Relaxed crystal structures

Rb2Mo3O10 (C2/c), relaxed in HSE06:
{"group": "C2/c", "cell": {"a": 14.403, "b": 8.406, "c": 9.197, "beta": 97.86}, "sites": [["Rb", "8f", 0.1803, 0.0905, 0.161], ["Mo", "4e", 0, 0.7805, 0.25], ["Mo", "8f", 0.1047, 0.4274, 0.5207], ["O", "8f", 0.0244, 0.4215, 0.9081], ["O", "8f", 0.0509, 0.0939, 0.8819], ["O", "8f", 0.116, 0.2801, 0.6795], ["O", "8f", 0.1333, 0.3109, 0.383], ["O", "8f", 0.1971, 0.4491, 0.0766]]}

RbMoO2(AsO4) (Fddd), relaxed in HSE06:
{"group": "Fddd", "origin": 2, "cell": {"a": 11.22, "b": 12.919, "c": 16.287}, "sites": [["Rb", "16e", 0.3286, 0.125, 0.125], ["Mo", "16f", 0.125, 0.4042, 0.125], ["As", "16g", 0.125, 0.125, 0.4949], ["O", "32h", 0.0282, 0.0645, 0.4299], ["O", "32h", 0.056, 0.0343, 0.701], ["O", "32h", 0.0732, 0.3212, 0.1964]]}

RbMoSbO6 (Ima2), relaxed in HSE06:
{"group": "Ima2", "cell": {"a": 7.151, "b": 9.812, "c": 7.933}, "sites": [["Rb", "4b", 0.25, 0.1406, 0], ["Mo", "4b", 0.25, 0.7295, 0.1977], ["Sb", "4a", 0, 0, 0.4046], ["O", "4b", 0.25, 0.079, 0.3994], ["O", "4b", 0.25, 0.6543, 0.3907], ["O", "8c", 0.0663, 0.6323, 0.0819], ["O", "8c", 0.0677, 0.6334, 0.7279]]}

BaMoSiO6 (Fddd), relaxed in HSE06:
{"group": "Fddd", "origin": 2, "cell": {"a": 11.279, "b": 12.457, "c": 15.666}, "sites": [["Ba", "16e", 0.3665, 0.125, 0.125], ["Mo", "16f", 0.125, 0.4066, 0.125], ["Si", "16g", 0.125, 0.125, 0.4906], ["O", "32h", 0.0301, 0.0652, 0.4267], ["O", "32h", 0.0594, 0.0352, 0.7034], ["O", "32h", 0.0818, 0.3186, 0.203]]}

BaGeMoO6 (Fddd), relaxed in HSE06:
{"group": "Fddd", "origin": 2, "cell": {"a": 11.233, "b": 12.854, "c": 16.228}, "sites": [["Ba", "16e", 0.364, 0.125, 0.125], ["Mo", "16f", 0.125, 0.4103, 0.125], ["Ge", "16g", 0.125, 0.125, 0.4933], ["O", "32h", 0.0286, 0.0569, 0.426], ["O", "32h", 0.0496, 0.0348, 0.6987], ["O", "32h", 0.082, 0.3253, 0.2007]]}
